Relaxed structures: C2/c Cu6Sn5(001) on P63/mmc Dy(10-10)

1 cell of Cu6Sn5(001) on 2 of Dy(10-10), with [110] along [1-21-3]; the film is strained by +1.7% and +0.0% in the plane and −0.7% along its normal. The learned potential PET-MAD placed the film on the substrate, for up to three pairs of terminations. DFT then relaxed up to 6 Å on each side of the interface, with the rest of the substrate held and the rest of the film rigid, and the same atoms of each slab alone.

The interface (18 Cu, 16 Dy and 15 Sn atoms), relaxed in r2SCAN+rVV10:
49
Lattice="3.6199 5.5633 0 -3.6199 5.5633 0 0 0 38.4" pbc="T T F"
Dy -1.824 4.171 6.533
Dy 1.796 4.171 6.533
Dy -0.016 1.386 7.642
Dy -0.016 6.949 7.642
Dy -0.007 4.171 9.619
Dy -0.007 9.734 9.619
Dy -1.814 6.952 10.701
Dy 1.806 6.952 10.701
Dy 1.802 4.287 12.835
Dy -1.812 4.059 12.862
Dy 0.091 1.391 13.917
Dy -0.122 6.955 13.851
Dy 0.034 4.247 15.89
Dy -0.023 9.66 15.975
Dy 1.848 6.982 16.713
Dy -2.154 6.828 17.404
Sn -1.603 3.868 18.533
Cu -0.189 8.202 18.535
Cu 2.99 5.018 18.751
Sn 0.51 5.827 19.195
Cu -0.686 1.712 19.849
Sn 1.712 2.767 20.384
Cu -0.543 4.076 20.984
Sn -2.897 5.307 21.248
Cu 1.747 5.297 21.417
Cu -0.526 6.48 21.832
Sn 1.76 7.822 22.362
Cu -0.686 8.909 22.707
Sn 0.45 4.39 23.511
Cu 2.874 5.658 23.756
Sn -1.92 6.917 24.038
Cu -0.781 2.408 24.804
Sn 0.386 9.063 25.136
Cu -0.923 4.828 25.718
Cu -3.19 6.029 26.164
Sn 1.431 6.034 26.165
Cu -0.918 7.226 26.618
Sn 0.429 3.016 27.199
Cu -0.79 9.648 27.551
Sn -1.953 5.155 28.335
Cu 2.917 6.403 28.536
Sn 0.51 7.67 28.753
Cu -0.679 3.161 29.573
Sn 1.823 4.287 30.128
Cu -0.515 5.508 30.53
Cu 1.712 6.804 30.871
Sn 0.692 1.219 30.98
Cu -0.563 7.855 31.185
Sn -2.163 3.773 31.794

The strained slab of C2/c Cu6Sn5(001) alone (18 Cu and 15 Sn atoms), relaxed in r2SCAN+rVV10:
33
Lattice="3.6199 5.5633 0 -3.6199 5.5633 0 0 0 26.88" pbc="T T F"
Cu -0.239 8.119 6.763
Sn -1.733 3.887 6.962
Sn 0.577 5.814 7.338
Cu 2.981 4.821 7.504
Cu -0.807 1.667 8.326
Sn 1.652 2.671 8.587
Cu -0.538 4.048 9.323
Sn -2.875 5.294 9.639
Cu 1.708 5.274 9.714
Cu -0.524 6.465 10.1
Sn 1.706 7.801 10.706
Cu -0.731 8.904 10.996
Sn 0.451 4.375 11.811
Cu 2.883 5.647 12.062
Sn -1.911 6.906 12.344
Cu -0.772 2.397 13.11
Sn 0.394 9.051 13.442
Cu -0.914 4.817 14.024
Cu -3.181 6.018 14.47
Sn 1.44 6.022 14.471
Cu -0.909 7.215 14.924
Sn 0.437 3.005 15.505
Cu -0.781 9.636 15.857
Sn -1.944 5.144 16.641
Cu 2.926 6.392 16.842
Sn 0.518 7.659 17.059
Cu -0.67 3.15 17.879
Sn 1.832 4.276 18.434
Cu -0.506 5.496 18.836
Cu 1.721 6.793 19.177
Sn 0.701 1.207 19.287
Cu -0.554 7.843 19.491
Sn -2.154 3.762 20.1

The interface (18 Cu, 16 Dy and 15 Sn atoms), relaxed in r2SCAN+rVV10:
49
Lattice="3.6199 5.5633 0 -3.6199 5.5633 0 0 0 40.32" pbc="T T F"
Dy -1.824 4.171 7.455
Dy 1.796 4.171 7.455
Dy -0.016 1.386 8.564
Dy -0.016 6.949 8.564
Dy -0.007 4.171 10.541
Dy -0.007 9.734 10.541
Dy -1.814 6.952 11.623
Dy 1.806 6.952 11.623
Dy 1.857 4.128 13.772
Dy -1.794 4.192 13.762
Dy -0.022 1.42 14.811
Dy 0.041 6.899 14.843
Dy 0.073 9.757 16.704
Dy 0.086 4.123 16.966
Dy -1.734 6.936 17.896
Dy 1.708 6.92 18.067
Sn 2.216 4.051 19.474
Cu -0.122 2.756 19.6
Cu -0.283 5.216 19.925
Sn -2.682 6.176 20.762
Cu 1.922 6.358 20.835
Cu -0.321 7.571 20.809
Sn -1.678 3.315 21.597
Cu -0.521 9.87 22.028
Sn 0.6 5.317 22.744
Cu -0.535 1.053 23.115
Sn -1.705 7.851 23.276
Cu -0.586 3.361 24.087
Sn 0.592 9.999 24.433
Cu -0.74 5.78 24.985
Cu 0.612 1.417 25.431
Sn 1.613 6.985 25.432
Cu -0.736 8.177 25.885
Sn 0.579 3.944 26.463
Cu 3.026 5.042 26.797
Sn -1.749 6.108 27.565
Cu -0.564 1.795 27.842
Sn 0.637 8.648 28.089
Cu -0.564 4.111 28.894
Sn 1.884 5.178 29.219
Cu -0.349 6.533 29.77
Sn 0.92 2.113 30.21
Cu 1.885 7.735 30.16
Cu -0.338 8.934 30.626
Sn -1.635 4.767 31.422
Cu 3.068 5.744 31.553
Cu -0.552 2.571 32.335
Sn 0.603 6.936 32.425
Sn 1.7 3.818 32.787

The strained slab of C2/c Cu6Sn5(001) alone (18 Cu and 15 Sn atoms), relaxed in r2SCAN+rVV10:
33
Lattice="3.6199 5.5633 0 -3.6199 5.5633 0 0 0 26.88" pbc="T T F"
Sn 1.992 3.766 6.822
Cu -0.299 2.56 6.89
Cu -0.272 4.972 7.572
Sn -2.656 6.073 7.802
Cu 1.939 6.216 7.876
Cu -0.353 7.389 8.27
Sn -1.739 3.144 8.892
Cu -0.52 9.815 9.267
Sn 0.702 5.322 10.01
Cu -0.499 1.008 10.288
Sn -1.739 7.807 10.503
Cu -0.556 3.349 11.297
Sn 0.618 9.983 11.646
Cu -0.717 5.769 12.219
Cu 0.636 1.406 12.664
Sn 1.637 6.974 12.665
Cu -0.712 8.167 13.118
Sn 0.603 3.933 13.696
Cu 3.05 5.031 14.031
Sn -1.726 6.098 14.798
Cu -0.541 1.784 15.075
Sn 0.661 8.637 15.323
Cu -0.541 4.1 16.128
Sn 1.907 5.168 16.453
Cu -0.325 6.522 17.004
Sn 0.944 2.102 17.443
Cu 1.909 7.724 17.393
Cu -0.314 8.924 17.859
Sn -1.611 4.756 18.655
Cu 3.092 5.734 18.786
Cu -0.529 2.56 19.568
Sn 0.627 6.925 19.658
Sn 1.724 3.807 20.021

The interface (18 Cu, 16 Dy and 15 Sn atoms), relaxed in r2SCAN+rVV10:
49
Lattice="3.6199 5.5633 0 -3.6199 5.5633 0 0 0 38.4" pbc="T T F"
Dy -1.824 4.171 6.555
Dy 1.796 4.171 6.555
Dy -0.016 1.386 7.664
Dy -0.016 6.949 7.664
Dy -0.007 4.171 9.641
Dy -0.007 9.734 9.641
Dy -1.814 6.952 10.723
Dy 1.806 6.952 10.723
Dy -1.816 4.051 12.889
Dy 1.822 4.275 12.873
Dy 0.124 1.43 13.914
Dy -0.102 6.876 13.87
Dy -0.033 9.624 15.89
Dy 0.018 4.208 16.085
Dy 1.883 6.903 16.635
Dy -2.005 6.797 17.292
Sn -2.054 3.723 18.548
Cu 2.808 4.898 18.627
Sn 0.37 5.914 19.08
Cu -0.748 1.678 19.653
Sn 1.715 2.802 20.007
Cu -0.643 4.024 20.785
Sn -3.003 5.296 21.107
Cu 1.647 5.233 21.215
Cu -0.632 6.467 21.578
Sn 1.653 7.775 22.156
Cu -0.798 8.86 22.476
Sn 0.351 4.341 23.295
Cu 2.769 5.612 23.557
Sn -2.017 6.872 23.823
Cu -0.877 2.363 24.588
Sn 0.289 9.018 24.921
Cu -1.019 4.783 25.503
Cu -3.286 5.984 25.948
Sn 1.335 5.989 25.949
Cu -1.014 7.181 26.402
Sn 0.3 2.947 26.981
Cu -0.874 9.593 27.316
Sn -2.053 5.134 28.123
Cu 2.814 6.354 28.341
Sn 0.395 7.605 28.591
Cu -0.841 3.122 29.352
Sn 1.561 4.226 29.719
Cu -0.655 5.55 30.342
Cu 1.627 6.729 30.723
Sn 0.661 1.295 30.782
Cu -0.589 7.973 31.037
Cu 3.001 4.83 31.727
Sn -1.953 3.632 31.775

The strained slab of C2/c Cu6Sn5(001) alone (18 Cu and 15 Sn atoms), relaxed in r2SCAN+rVV10:
33
Lattice="3.6199 5.5633 0 -3.6199 5.5633 0 0 0 26.88" pbc="T T F"
Sn -2.178 3.576 6.832
Sn 0.366 6.04 7.225
Cu 2.811 4.825 7.302
Cu -0.81 1.644 8.073
Sn -1.874 8.182 8.179
Cu -0.599 4.009 8.99
Sn -2.973 5.277 9.418
Cu 1.623 5.21 9.479
Cu -0.611 6.407 9.853
Sn 1.637 7.755 10.409
Cu -0.822 8.847 10.735
Sn 0.354 4.319 11.533
Cu 2.788 5.601 11.814
Sn -1.999 6.854 12.075
Cu -0.86 2.345 12.841
Sn 0.306 8.999 13.173
Cu -1.002 4.765 13.755
Cu -3.269 5.965 14.201
Sn 1.352 5.97 14.202
Cu -0.997 7.162 14.655
Sn 0.318 2.929 15.233
Cu -0.857 9.574 15.568
Sn -2.036 5.116 16.375
Cu 2.831 6.335 16.594
Sn 0.412 7.587 16.844
Cu -0.824 3.104 17.604
Sn 1.578 4.208 17.971
Cu -0.638 5.532 18.594
Sn 0.678 1.276 19.034
Cu 1.645 6.711 18.975
Cu -0.572 7.955 19.289
Sn -1.936 3.614 20.027
Cu 3.018 4.812 19.979
